Relaxed structures from a DFT study of these cases:
- butyltrihydroxysilane adsorbed on methylated amorphous SiO2 (a model of SiOCH), with 2.8 Si-CH3 and 1.4 OH per nm²
- the reaction Si(nBu)(OH)3 → C4H11O3Si* + H* (by O-H scission, opening one of the surface's Si-O bonds; Si(nBu)(OH)3 = butyltrihydroxysilane) on methylated amorphous SiO2 (a model of SiOCH), with 2.8 Si-CH3 and 1.4 OH per nm²
- the reaction O-H* + Si(nBu)(OH)3 → O-Si(nBu)(OH)2* + H2O (Si(nBu)(OH)3 = butyltrihydroxysilane) on methylated amorphous SiO2 (a model of SiOCH), with 2.8 Si-CH3 and 1.4 OH per nm²
- the reaction OH* + Si(nBu)(OH)3 → C4H11O3Si* + H2O (Si(nBu)(OH)3 = butyltrihydroxysilane) on methylated amorphous SiO2 (a model of SiOCH), with 2.8 Si-CH3 and 1.4 OH per nm²

They can include metastable forms and reference structures, such as a clean host or a free molecule. Learned potentials proposed many of the starting structures, and made any amorphous part.

A slab (C4H20O56Si29), relaxed in r2SCAN+rVV10 with the first 34 atoms held:
109
Lattice="12.0481 0 0 -0.1842 12.0409 0 0 0 35" pbc="T T F"
H 6.495 8.504 6
H 1.397 2.37 6.221
H 5.891 4.253 6.189
H 11.44 11.547 6.236
O 0.269 11.591 6.618
O 0.771 2.226 6.933
O 8.161 3.645 7.092
H 10.633 4.226 7.212
Si 6.606 3.958 7.436
Si 6.571 8.685 7.449
Si 0.771 0.764 7.654
O 7.192 10.182 7.743
H 2.94 4.14 7.884
Si 9.444 3.98 8.027
O 5.941 2.668 8.147
O 7.549 7.546 8.092
O 5.076 8.57 8.086
O 2.237 0.405 8.21
O 6.488 5.182 8.481
O 9.145 0.083 8.704
O 11.695 0.874 8.784
O 9.067 5.368 8.81
O 3.884 10.753 8.875
O 9.703 2.679 8.951
Si 7.654 6.183 8.968
Si 7.948 10.878 9.001
Si 3.326 0.06 9.346
Si 10.2 1.178 9.301
Si 4.285 9.267 9.312
O 8.806 9.659 9.647
O 2.968 8.441 9.835
O 6.863 11.426 10.101
O 5.329 9.28 10.562
O 2.308 11.819 10.685
Si 3.014 4.297 9.331
O 3.009 5.891 9.47
O 4.473 1.164 9.662
Si 5.367 2.514 9.669
O 4.383 3.745 9.99
O 1.801 3.595 10.151
O 7.306 6.464 10.516
Si 2.848 7.024 10.581
O 6.539 2.627 10.806
O 10.324 1.086 10.904
Si 9.201 9.482 11.213
O 1.407 6.794 11.292
O 11.728 3.257 11.547
O 10.679 10.032 11.477
O 4.135 7.032 11.582
Si 1.299 3.315 11.668
O 9.019 7.97 11.72
Si 7.091 11.467 11.715
Si 10.468 2.328 11.932
O 9.042 3.152 11.877
Si 4.968 8.401 11.918
Si 7.577 2.413 12.038
Si 7.674 7.092 11.952
Si 2.008 0.295 12.132
O 7.931 0.847 12.065
O 8.178 10.354 12.098
O 1.968 1.929 12.216
O 0.318 11.832 12.337
O 6.408 7.966 12.517
O 1.688 4.574 12.643
O 5.861 11.265 12.743
Si 1.159 6.121 12.755
Si 11.436 10.603 12.781
O 3.972 9.248 12.865
O 8.002 5.964 13.035
O 0.274 9.351 13.282
O 2.737 11.62 13.264
O 10.765 1.805 13.419
O 11.7 6.124 13.361
O 7.062 2.761 13.535
H 9.212 3.892 13.747
O 1.934 7.171 13.743
O 10.417 11.235 13.894
Si 3.354 10.28 13.956
Si 1.134 8.476 14.346
Si 5.964 11.245 14.409
Si 10.31 0.694 14.505
O 9.156 4.277 14.631
Si 8.498 5.774 14.577
H 7.093 9.123 14.655
O 8.771 1.026 14.835
H 8.281 10.411 14.767
O 6.223 0.727 14.927
Si 7.368 1.871 14.908
Si 11.301 6.479 14.941
O 2.257 9.507 14.879
O 4.53 10.712 14.949
O 9.711 6.807 14.957
C 7.271 10.125 15.047
H 6.226 5.477 15.436
O 0.061 7.855 15.383
C 7.097 6.066 15.725
H 6.817 7.121 15.685
H 11.406 4.171 15.788
O 11.134 0.872 15.887
H 11.942 0.374 16.01
H 0.878 5.049 16.051
C 11.836 5.132 16.069
H 7.203 10.087 16.137
C 7.212 2.778 16.492
H 6.293 3.364 16.523
H 8.059 3.425 16.699
H 7.351 5.831 16.759
H 11.544 5.356 17.098
H 7.145 2.023 17.279

A slab (C8H30O58Si30), relaxed in r2SCAN+rVV10 with the first 34 atoms held:
126
Lattice="12.0481 0 0 -0.1842 12.0409 0 0 0 35" pbc="T T F"
H 6.495 8.504 6
H 1.397 2.37 6.221
H 5.891 4.253 6.189
H 11.44 11.547 6.236
O 0.269 11.591 6.618
O 0.771 2.226 6.933
O 8.161 3.645 7.092
H 10.633 4.226 7.212
Si 6.606 3.958 7.436
Si 6.571 8.685 7.449
Si 0.771 0.764 7.654
O 7.192 10.182 7.743
H 2.94 4.14 7.884
Si 9.444 3.98 8.027
O 5.941 2.668 8.147
O 7.549 7.546 8.092
O 5.076 8.57 8.086
O 2.237 0.405 8.21
O 6.488 5.182 8.481
O 9.145 0.083 8.704
O 11.695 0.874 8.784
O 9.067 5.368 8.81
O 3.884 10.753 8.875
O 9.703 2.679 8.951
Si 7.654 6.183 8.968
Si 7.948 10.878 9.001
Si 3.326 0.06 9.346
Si 10.2 1.178 9.301
Si 4.285 9.267 9.312
O 8.806 9.659 9.647
O 2.968 8.441 9.835
O 6.863 11.426 10.101
O 5.329 9.28 10.562
O 2.308 11.819 10.685
Si 3.013 4.308 9.333
O 3.007 5.902 9.477
O 4.473 1.165 9.662
Si 5.366 2.516 9.672
O 4.381 3.747 9.987
O 1.795 3.627 10.16
O 7.302 6.472 10.513
Si 2.845 7.029 10.594
O 6.531 2.63 10.822
O 10.328 1.086 10.903
Si 9.214 9.48 11.207
O 1.411 6.795 11.325
O 10.699 10.022 11.446
O 11.732 3.26 11.558
O 4.135 7.038 11.591
Si 1.305 3.326 11.676
O 9.023 7.969 11.719
Si 7.104 11.465 11.713
Si 10.469 2.332 11.927
O 9.046 3.158 11.858
Si 7.672 7.098 11.948
Si 4.969 8.407 11.92
Si 7.587 2.414 12.04
Si 2.015 0.311 12.13
O 7.937 0.848 12.064
O 8.197 10.359 12.092
O 1.991 1.942 12.192
O 0.318 11.861 12.328
O 6.412 7.977 12.517
O 1.676 4.577 12.673
Si 11.455 10.608 12.746
O 5.878 11.253 12.742
Si 1.16 6.128 12.793
O 3.973 9.257 12.864
O 7.985 5.958 13.023
O 0.333 9.373 13.22
O 2.748 11.634 13.258
O 10.749 1.81 13.418
O 11.708 6.118 13.426
O 7.121 2.754 13.559
H 9.231 3.913 13.752
O 1.931 7.183 13.777
O 10.402 11.211 13.84
Si 3.363 10.296 13.951
Si 1.143 8.517 14.334
Si 5.984 11.232 14.407
Si 10.344 0.659 14.483
O 9.222 4.33 14.623
Si 8.497 5.799 14.562
H 7.055 9.091 14.726
H 8.286 10.345 14.718
O 6.253 0.715 14.924
O 8.807 0.97 14.861
Si 7.416 1.84 14.917
O 9.667 6.89 14.914
O 2.271 9.529 14.883
O 4.543 10.716 14.944
H 0.648 3.295 15.002
Si 11.26 6.576 14.968
C 7.281 10.107 15.053
O 1.182 2.569 15.329
H 6.249 5.401 15.441
O 0.023 7.961 15.355
C 7.094 6.031 15.722
H 6.763 7.071 15.684
O 11.272 0.77 15.786
H 2.432 0.152 15.939
H 7.255 10.129 16.145
H 11.178 4.414 16.171
H 0.739 5.16 16.274
C 11.713 5.356 16.261
Si 0.529 1.543 16.418
C 7.282 2.745 16.506
H 6.352 3.31 16.566
H 8.12 3.412 16.689
H 7.368 5.81 16.754
C 1.892 0.386 16.864
H 4.724 0.312 17.061
H 11.466 5.78 17.238
H 1.308 11.478 17.233
H 7.253 1.987 17.294
H 3.088 2.039 17.596
H 3.313 10.264 17.611
O -0.021 2.389 17.711
C 2.866 1.005 17.881
C 4.186 0.244 18.011
H 11.216 2.077 18.115
C 3.832 10.821 18.393
H 4.8 10.34 18.547
H 4.805 0.751 18.759
H 2.373 1.061 18.857
H 3.259 10.718 19.319

A slab (C8H30O58Si30), relaxed in r2SCAN+rVV10 with the first 34 atoms held:
126
Lattice="12.0481 0 0 -0.1842 12.0409 0 0 0 35" pbc="T T F"
H 6.495 8.504 6
H 1.397 2.37 6.221
H 5.891 4.253 6.189
H 11.44 11.547 6.236
O 0.269 11.59 6.618
O 0.771 2.226 6.933
O 8.161 3.645 7.092
H 10.634 4.226 7.212
Si 6.606 3.958 7.436
Si 6.571 8.685 7.449
Si 0.771 0.764 7.654
O 7.192 10.182 7.744
H 2.94 4.14 7.884
Si 9.444 3.98 8.027
O 5.941 2.668 8.148
O 7.549 7.546 8.092
O 5.076 8.57 8.086
O 2.237 0.405 8.21
O 6.488 5.182 8.481
O 9.145 0.083 8.704
O 11.695 0.874 8.784
O 9.067 5.368 8.81
O 3.884 10.753 8.875
O 9.703 2.679 8.951
Si 7.654 6.183 8.968
Si 7.948 10.878 9.001
Si 3.326 0.06 9.347
Si 10.2 1.178 9.301
Si 4.285 9.267 9.312
O 8.806 9.659 9.647
O 2.968 8.441 9.835
O 6.863 11.426 10.101
O 5.329 9.28 10.562
O 2.308 11.819 10.685
Si 3.01 4.299 9.329
O 3.016 5.895 9.458
O 4.476 1.162 9.661
Si 5.363 2.516 9.668
O 4.375 3.742 9.99
O 1.789 3.615 10.15
O 7.314 6.463 10.518
Si 2.855 7.021 10.574
O 6.535 2.637 10.804
O 10.325 1.088 10.905
Si 9.204 9.489 11.214
O 1.413 6.787 11.284
O 10.676 10.045 11.49
O 11.731 3.252 11.559
O 4.143 7.025 11.574
Si 1.304 3.313 11.669
O 9.027 7.974 11.72
Si 7.089 11.47 11.715
Si 10.465 2.33 11.934
O 9.04 3.158 11.869
Si 4.978 8.391 11.914
Si 7.576 2.419 12.03
Si 7.686 7.092 11.951
Si 2.011 0.297 12.136
O 7.927 0.853 12.053
O 8.173 10.355 12.098
O 1.991 1.931 12.193
O 0.323 11.832 12.337
O 6.418 7.96 12.515
O 1.692 4.573 12.648
Si 1.164 6.119 12.747
O 5.862 11.272 12.747
Si 11.435 10.616 12.796
O 3.993 9.228 12.878
O 8.018 5.967 13.037
O 2.773 11.606 13.232
O 0.259 9.352 13.298
O 10.737 1.817 13.428
O 11.703 6.128 13.354
O 7.062 2.767 13.53
H 9.21 3.881 13.744
O 1.934 7.172 13.736
Si 3.361 10.271 13.945
O 10.413 11.247 13.906
Si 1.135 8.476 14.343
Si 5.953 11.262 14.412
Si 10.287 0.702 14.511
O 9.172 4.274 14.627
Si 8.508 5.769 14.578
H 8.262 10.376 14.71
O 8.726 0.979 14.802
H 7.021 9.13 14.752
O 6.176 0.75 14.924
Si 7.354 1.866 14.898
Si 11.311 6.476 14.933
O 2.264 9.501 14.87
O 9.723 6.797 14.972
O 4.521 10.718 14.954
C 7.26 10.149 15.063
O 1.48 1.162 15.185
H 2.435 1.156 15.28
H 6.224 5.5 15.418
O 0.077 7.839 15.392
H 11.427 4.155 15.689
C 7.109 6.057 15.73
H 6.857 7.119 15.728
O 11.082 0.902 15.888
H 0.896 5.036 16.022
C 11.852 5.098 16.035
H 7.252 10.184 16.156
Si 0.544 0.916 16.513
C 7.242 2.77 16.489
H 6.361 3.41 16.529
H 8.127 3.365 16.697
H 0.471 10.551 16.731
H 7.356 5.778 16.755
H 2.863 11.443 16.991
H 11.532 5.281 17.064
H 7.136 2.014 17.271
H 0.528 3.022 17.283
C 0.734 11.383 17.396
O 0.688 2.128 17.597
H 2.379 9.124 17.633
C 2.197 11.251 17.84
H 0.06 11.307 18.256
C 2.545 9.877 18.41
H 3.616 9.855 18.635
H 2.418 12.021 18.588
H 0.689 9.421 19.45
C 1.756 9.514 19.66
H 2.09 8.561 20.074
H 1.876 10.274 20.436

A slab (C4H20O56Si29), relaxed in r2SCAN+rVV10 with the first 34 atoms held:
109
Lattice="12.0481 0 0 -0.1842 12.0409 0 0 0 35" pbc="T T F"
H 6.495 8.504 6
H 1.397 2.37 6.221
H 5.891 4.253 6.189
H 11.44 11.547 6.236
O 0.269 11.59 6.618
O 0.771 2.226 6.933
O 8.161 3.645 7.092
H 10.634 4.226 7.212
Si 6.606 3.958 7.436
Si 6.571 8.685 7.449
Si 0.771 0.764 7.654
O 7.192 10.182 7.744
H 2.94 4.14 7.884
Si 9.444 3.98 8.027
O 5.941 2.668 8.148
O 7.549 7.546 8.092
O 5.076 8.57 8.086
O 2.237 0.405 8.21
O 6.488 5.182 8.481
O 9.145 0.083 8.704
O 11.695 0.874 8.784
O 9.067 5.368 8.81
O 3.884 10.753 8.875
O 9.703 2.679 8.951
Si 7.654 6.183 8.968
Si 7.948 10.878 9
Si 3.326 0.06 9.346
Si 10.2 1.178 9.301
Si 4.285 9.267 9.312
O 8.806 9.659 9.647
O 2.968 8.441 9.835
O 6.863 11.426 10.101
O 5.329 9.28 10.562
O 2.308 11.819 10.685
Si 3.014 4.298 9.331
O 3.011 5.893 9.469
O 4.473 1.164 9.661
Si 5.366 2.514 9.669
O 4.383 3.745 9.99
O 1.801 3.6 10.151
O 7.307 6.462 10.517
Si 2.85 7.024 10.58
O 6.536 2.625 10.808
O 10.323 1.087 10.904
Si 9.204 9.481 11.211
O 1.407 6.792 11.289
O 11.727 3.259 11.543
O 10.684 10.025 11.476
O 4.136 7.032 11.583
Si 1.298 3.315 11.667
O 9.019 7.968 11.719
Si 7.093 11.466 11.714
Si 10.466 2.333 11.927
O 9.039 3.156 11.869
Si 4.968 8.402 11.919
Si 7.577 2.412 12.036
Si 7.675 7.092 11.952
Si 2.006 0.293 12.134
O 7.932 0.846 12.069
O 8.18 10.353 12.095
O 1.967 1.928 12.213
O 0.315 11.832 12.333
O 6.409 7.964 12.517
O 1.683 4.575 12.644
O 5.863 11.261 12.74
Si 1.156 6.124 12.752
Si 11.435 10.604 12.782
O 3.975 9.248 12.869
O 8.004 5.963 13.035
O 0.272 9.353 13.29
O 2.739 11.616 13.259
O 10.755 1.818 13.418
O 11.694 6.127 13.354
O 7.07 2.764 13.536
H 9.206 3.883 13.748
O 1.928 7.17 13.744
O 10.394 11.238 13.872
Si 3.353 10.28 13.959
Si 1.134 8.48 14.351
Si 5.965 11.243 14.406
Si 10.316 0.687 14.492
O 9.163 4.274 14.631
Si 8.498 5.77 14.576
H 7.069 9.116 14.703
H 8.281 10.388 14.721
O 6.228 0.725 14.921
O 8.781 1.037 14.855
Si 7.37 1.871 14.906
Si 11.301 6.483 14.933
O 2.266 9.497 14.883
O 4.533 10.711 14.949
O 9.709 6.801 14.963
C 7.277 10.131 15.046
H 6.229 5.454 15.433
O 0.061 7.85 15.386
H 11.404 4.173 15.738
C 7.092 6.053 15.723
H 6.799 7.104 15.676
O 11.253 0.75 15.81
H 0.879 5.034 16.029
C 11.839 5.121 16.049
H 7.245 10.137 16.138
H 11.164 1.508 16.39
C 7.202 2.776 16.493
H 6.267 3.335 16.534
H 8.028 3.45 16.696
H 7.343 5.827 16.759
H 11.543 5.325 17.08
H 7.162 2.02 17.281

A slab (C8H30O58Si30), relaxed in r2SCAN+rVV10 with the first 34 atoms held:
126
Lattice="12.0481 0 0 -0.1842 12.0409 0 0 0 35" pbc="T T F"
H 6.495 8.504 6
H 1.397 2.37 6.221
H 5.891 4.253 6.189
H 11.44 11.547 6.236
O 0.269 11.59 6.618
O 0.771 2.226 6.933
O 8.161 3.645 7.092
H 10.634 4.226 7.212
Si 6.606 3.958 7.436
Si 6.571 8.685 7.449
Si 0.771 0.764 7.654
O 7.192 10.182 7.744
H 2.94 4.14 7.884
Si 9.444 3.98 8.027
O 5.941 2.668 8.148
O 7.549 7.546 8.092
O 5.076 8.57 8.086
O 2.237 0.405 8.21
O 6.488 5.182 8.481
O 9.145 0.083 8.704
O 11.695 0.874 8.784
O 9.067 5.368 8.81
O 3.884 10.753 8.875
O 9.703 2.679 8.951
Si 7.654 6.183 8.968
Si 7.948 10.878 9
Si 3.326 0.06 9.346
Si 10.2 1.178 9.301
Si 4.285 9.267 9.312
O 8.806 9.659 9.647
O 2.968 8.441 9.835
O 6.863 11.426 10.101
O 5.329 9.28 10.562
O 2.308 11.819 10.685
Si 3.014 4.292 9.335
O 2.984 5.885 9.486
O 4.469 1.168 9.665
Si 5.369 2.517 9.672
O 4.391 3.753 9.987
O 1.816 3.563 10.157
O 7.299 6.468 10.513
Si 2.839 7.027 10.59
O 6.533 2.626 10.818
O 10.324 1.083 10.902
Si 9.203 9.477 11.212
O 1.401 6.805 11.31
O 11.729 3.254 11.538
O 10.684 10.016 11.478
O 4.131 7.035 11.585
Si 1.297 3.313 11.672
O 9.014 7.965 11.719
Si 7.097 11.467 11.714
Si 10.465 2.329 11.926
O 9.042 3.156 11.863
Si 4.965 8.404 11.918
Si 7.582 2.413 12.043
Si 7.666 7.093 11.95
Si 2.001 0.286 12.13
O 7.935 0.847 12.063
O 8.182 10.353 12.094
O 1.96 1.925 12.255
O 0.308 11.835 12.325
O 6.405 7.971 12.519
O 1.687 4.576 12.637
O 5.868 11.261 12.743
Si 1.155 6.121 12.771
Si 11.434 10.601 12.782
O 3.967 9.259 12.856
O 7.982 5.957 13.027
O 0.3 9.365 13.273
O 2.724 11.625 13.276
O 10.759 1.811 13.41
O 11.699 6.117 13.383
O 7.095 2.756 13.551
H 9.223 3.904 13.74
O 1.93 7.166 13.762
O 10.405 11.233 13.879
Si 3.358 10.282 13.957
Si 1.139 8.484 14.347
Si 5.977 11.244 14.409
Si 10.338 0.694 14.506
H 1.712 2.029 14.56
O 9.181 4.3 14.62
Si 8.488 5.782 14.568
H 8.277 10.342 14.681
H 7.032 9.102 14.788
O 6.235 0.727 14.923
O 8.792 0.994 14.85
Si 7.398 1.856 14.921
Si 11.272 6.52 14.944
O 9.682 6.846 14.927
O 2.277 9.495 14.883
O 4.537 10.717 14.942
C 7.281 10.129 15.06
O 1.362 2.382 15.382
H 6.238 5.413 15.45
O 0.043 7.888 15.375
C 7.09 6.035 15.727
H 6.77 7.079 15.687
O 11.25 0.851 15.808
H 11.24 4.276 15.881
H 0.779 5.039 16.114
C 11.748 5.206 16.137
H 7.296 10.202 16.151
H 1.405 11.238 16.364
Si 0.593 1.426 16.47
C 7.255 2.754 16.51
H 3.569 0.706 16.577
H 6.307 3.287 16.584
H 8.075 3.443 16.688
H 7.362 5.814 16.759
C 1.588 0.009 17.098
H 11.464 5.518 17.146
H 7.264 1.994 17.296
H 3.571 10.399 17.438
C 3.029 0.376 17.472
H 0.04 3.305 17.547
H 5.575 11.908 17.49
O 0.241 2.386 17.737
H 0.878 11.65 17.974
C 3.608 11.261 18.11
H 3.028 1.231 18.159
C 5.057 11.619 18.408
H 5.599 10.783 18.854
H 3.099 10.96 19.032
H 5.303 0.423 19.099

A slab (C8H30O58Si30), relaxed in r2SCAN+rVV10 with the first 34 atoms held:
126
Lattice="12.0481 0 0 -0.1842 12.0409 0 0 0 35" pbc="T T F"
H 6.495 8.504 6
H 1.397 2.37 6.221
H 5.891 4.253 6.189
H 11.44 11.547 6.236
O 0.269 11.59 6.618
O 0.771 2.226 6.933
O 8.161 3.645 7.092
H 10.634 4.226 7.212
Si 6.606 3.958 7.436
Si 6.571 8.685 7.449
Si 0.771 0.764 7.654
O 7.192 10.182 7.744
H 2.94 4.14 7.884
Si 9.444 3.98 8.027
O 5.941 2.668 8.148
O 7.549 7.546 8.092
O 5.076 8.57 8.086
O 2.237 0.405 8.21
O 6.488 5.182 8.481
O 9.145 0.083 8.704
O 11.695 0.874 8.784
O 9.067 5.368 8.81
O 3.884 10.753 8.875
O 9.703 2.679 8.951
Si 7.654 6.183 8.968
Si 7.948 10.878 9
Si 3.326 0.06 9.346
Si 10.2 1.178 9.301
Si 4.285 9.267 9.312
O 8.806 9.659 9.647
O 2.968 8.441 9.835
O 6.863 11.426 10.101
O 5.329 9.28 10.562
O 2.308 11.819 10.685
Si 3.009 4.3 9.329
O 3.017 5.896 9.457
O 4.476 1.162 9.66
Si 5.363 2.516 9.668
O 4.375 3.742 9.99
O 1.789 3.616 10.15
O 7.313 6.463 10.518
Si 2.854 7.021 10.574
O 6.534 2.637 10.804
O 10.324 1.088 10.905
Si 9.203 9.489 11.215
O 1.413 6.787 11.284
O 10.676 10.045 11.491
O 11.731 3.252 11.559
O 4.142 7.025 11.574
Si 1.303 3.314 11.669
O 9.026 7.974 11.72
Si 7.09 11.47 11.714
Si 10.464 2.33 11.934
O 9.039 3.159 11.869
Si 4.977 8.391 11.913
Si 7.575 2.419 12.03
Si 7.685 7.092 11.952
Si 2.01 0.298 12.135
O 7.926 0.853 12.053
O 8.173 10.355 12.099
O 1.992 1.932 12.192
O 0.321 11.835 12.336
O 6.417 7.961 12.515
O 1.691 4.573 12.648
Si 1.163 6.119 12.747
O 5.862 11.271 12.746
Si 11.435 10.618 12.797
O 3.989 9.229 12.874
O 8.016 5.968 13.037
O 2.769 11.607 13.234
O 0.262 9.355 13.298
O 10.736 1.818 13.428
O 11.701 6.129 13.353
O 7.061 2.767 13.53
H 9.205 3.882 13.742
O 1.933 7.173 13.734
Si 3.36 10.271 13.944
O 10.414 11.249 13.907
Si 1.135 8.476 14.342
Si 5.955 11.261 14.411
Si 10.286 0.704 14.512
O 9.171 4.274 14.625
Si 8.507 5.769 14.578
H 7.024 9.13 14.749
H 8.264 10.377 14.716
O 8.725 0.979 14.803
O 6.175 0.749 14.923
Si 7.352 1.866 14.898
Si 11.31 6.478 14.932
O 2.266 9.498 14.871
O 9.721 6.797 14.971
O 4.523 10.714 14.95
C 7.261 10.148 15.065
O 1.471 1.2 15.183
H 2.427 1.196 15.277
H 6.227 5.49 15.427
O 0.076 7.841 15.39
H 11.393 4.165 15.716
C 7.108 6.056 15.732
H 6.847 7.116 15.722
O 11.079 0.906 15.89
H 0.891 5.013 15.994
C 11.85 5.102 16.037
H 7.247 10.181 16.157
Si 0.542 0.937 16.513
C 7.238 2.768 16.489
H 6.347 3.393 16.537
H 8.114 3.378 16.692
H 0.478 10.573 16.728
H 7.359 5.788 16.758
H 2.875 11.426 16.876
H 11.565 5.309 17.071
H 7.151 2.011 17.272
H 0.508 3.04 17.291
C 0.766 11.405 17.382
O 0.673 2.146 17.601
H 2.272 9.133 17.656
H 4.658 9.878 17.713
C 2.246 11.272 17.76
H 0.137 11.316 18.275
C 2.594 9.912 18.354
H 2.702 0.02 18.47
C 4.083 9.766 18.636
H 4.319 8.79 19.064
H 2.018 9.762 19.274
H 4.428 10.529 19.338

A slab (C8H32O59Si30), relaxed in r2SCAN+rVV10 with the first 34 atoms held:
129
Lattice="12.0481 0 0 -0.1842 12.0409 0 0 0 35" pbc="T T F"
H 6.495 8.504 6
H 1.397 2.37 6.221
H 5.891 4.253 6.189
H 11.44 11.547 6.236
O 0.269 11.59 6.618
O 0.771 2.226 6.933
O 8.161 3.645 7.092
H 10.634 4.226 7.212
Si 6.606 3.958 7.436
Si 6.571 8.685 7.449
Si 0.771 0.764 7.654
O 7.192 10.182 7.744
H 2.94 4.14 7.884
Si 9.444 3.98 8.027
O 5.941 2.668 8.148
O 7.549 7.546 8.092
O 5.076 8.57 8.086
O 2.237 0.405 8.21
O 6.488 5.182 8.481
O 9.145 0.083 8.704
O 11.695 0.874 8.784
O 9.067 5.368 8.81
O 3.884 10.753 8.875
O 9.703 2.679 8.951
Si 7.654 6.183 8.968
Si 7.948 10.878 9
Si 3.326 0.06 9.346
Si 10.2 1.178 9.301
Si 4.285 9.267 9.312
O 8.806 9.659 9.647
O 2.968 8.441 9.835
O 6.863 11.426 10.101
O 5.329 9.28 10.562
O 2.308 11.819 10.685
Si 3.011 4.294 9.33
O 2.997 5.888 9.481
O 4.473 1.164 9.662
Si 5.368 2.515 9.673
O 4.381 3.745 9.991
O 1.795 3.584 10.135
O 7.305 6.458 10.519
Si 2.839 7.027 10.584
O 6.53 2.626 10.821
O 10.32 1.076 10.902
Si 9.2 9.475 11.214
O 1.397 6.815 11.297
O 11.716 3.246 11.528
O 10.678 10.017 11.49
O 4.126 7.038 11.587
Si 1.282 3.314 11.65
O 9.013 7.961 11.72
Si 7.097 11.466 11.712
Si 10.46 2.319 11.931
O 9.043 3.154 11.857
Si 4.968 8.401 11.916
Si 7.586 2.409 12.039
Si 7.667 7.087 11.957
Si 1.999 0.303 12.125
O 7.937 0.843 12.057
O 8.173 10.346 12.098
O 1.965 1.936 12.21
O 0.312 11.838 12.32
O 6.404 7.97 12.516
O 1.656 4.583 12.614
O 5.862 11.269 12.74
Si 1.152 6.131 12.755
Si 11.439 10.609 12.785
O 3.984 9.251 12.879
O 7.966 5.972 13.062
H 4.017 3.752 13.288
O 0.31 9.369 13.272
O 2.737 11.624 13.25
O 10.754 1.807 13.418
O 11.706 6.137 13.384
O 7.111 2.745 13.55
O 1.944 7.176 13.742
H 9.226 3.926 13.792
H 4.278 5.419 13.8
Si 3.357 10.295 13.942
O 10.43 11.235 13.9
C 4.324 4.378 14.129
H 5.365 4.134 14.333
Si 1.143 8.48 14.339
Si 5.984 11.252 14.4
Si 10.344 0.696 14.534
Si 8.495 5.819 14.6
O 9.162 4.327 14.668
H 7.039 9.102 14.694
H 8.272 10.357 14.72
O 8.787 0.99 14.842
O 6.242 0.724 14.937
Si 7.407 1.858 14.926
H 2.918 2.1 14.879
O 9.705 6.877 14.915
O 2.271 9.514 14.891
O 4.526 10.747 14.949
Si 11.286 6.514 14.953
C 7.264 10.111 15.043
H 2.436 4.498 15.161
C 3.447 4.125 15.347
O 0.071 7.881 15.385
H 6.242 5.621 15.592
C 3.363 2.648 15.718
H 11.563 4.19 15.721
H 4.375 2.245 15.83
C 7.168 6.141 15.828
O 11.165 0.896 15.888
H 6.958 7.212 15.852
H 12.036 0.468 16.023
C 11.742 5.182 16.136
H 7.231 10.117 16.135
H 1.556 10.969 16.136
H 3.826 4.694 16.206
O 1.374 11.899 16.32
H 0.744 5.268 16.419
C 7.258 2.781 16.501
H 6.424 3.483 16.486
H 8.17 3.318 16.749
H 4.121 11.562 16.671
H 7.488 5.849 16.83
H 1.535 2.75 16.89
C 2.564 2.385 16.999
H 11.149 5.269 17.05
H 7.055 2.048 17.285
Si 2.507 0.602 17.47
O 3.76 11.871 17.512
H 2.997 2.946 17.834
O 1.856 0.506 18.961
H 1.8 11.736 19.455
